Ti2Ta2Ru (I4/mmm)

This crystal was modelled from Ti2Mo2Ru (I4/mmm; itself a constructed crystal) by replacing Mo by Ta.

Method
The geometry is from r2SCAN (our DFT code, 500 eV cutoff) under symmetry constraints. Single-point runs followed with RPA@r2SCAN (VASP). Values from the hybrid HSE06 (our DFT code) and PBEsol (our DFT code) follow a separate relaxation.

Computing times, on virtual CPUs of a shared AMD EPYC server
Method | k-points | One run
r2SCAN (our DFT code) | 12×12×12 | 49 s on 1 CPU
PBEsol (our DFT code) | 12×12×12 | 45 s on 1 CPU
SCAN (VASP) | 12×12×12 | not given
mBEEF (VASP) | 12×12×12 | not given
HSE06 (our DFT code) | 10×10×10 | 32 s on 8 CPUs
RPA@r2SCAN (VASP) | n/a | not given
One run is the wall time to compute the 5-atom cell from scratch, at fixed geometry with those k-points, plus any analysis of its bands, orbitals and charges, which differs between methods. The RPA's time for a cell covers about twenty starts of its program, on the primitive cell and several k-meshes, which count as one run.

The RPA's numerical error is about 5 meV per atom in a crystal with a clear gap and 15 in one without, or at times three times that, so it doesn't resolve smaller differences. HSE06 tends to make a metal's bands too wide and its moments too large, so a GGA is often nearer to measurement. The density of states is a broadened average over interpolated bands, and can be 20% or more from the value at the Fermi level itself.

Structure
{"space_group": "I4/mmm (No. 139)", "abc_angstrom": [3.115, 3.115, 16.855], "angles": [90, 90, 90], "sites": [["Ti", "4e", 0, 0, 0.4107], ["Ta", "4e", 0, 0, 0.1961], ["Ru", "2a", 0, 0, 0]]}

Properties
Property | Method and value
Formation energy (eV/atom) | r2SCAN gives −0.280, HSE06 gives −0.335, PBEsol gives −0.256, RPA@r2SCAN gives −0.233
Volume per atom (Å³) | r2SCAN gives 16.36, HSE06 gives 16.43, PBEsol gives 15.93
Bulk modulus (GPa) | PBEsol gives 189
Density of states at E_F (states/eV per atom) | r2SCAN gives 1.13, HSE06 gives 0.82, PBEsol gives 1.17
Shear modulus (GPa) | PBEsol gives 55
Debye temperature from elasticity (K) | PBEsol gives 289
Highest phonon at Γ (cm⁻¹) | r2SCAN gives 313, HSE06 gives 333, PBEsol gives 311

It has no band gap in r2SCAN, and the states at the Fermi level are mainly Ta d and Ti d. It has none in HSE06 either.

Stability
At 0 K, r2SCAN finds no imaginary vibration at the zone centre.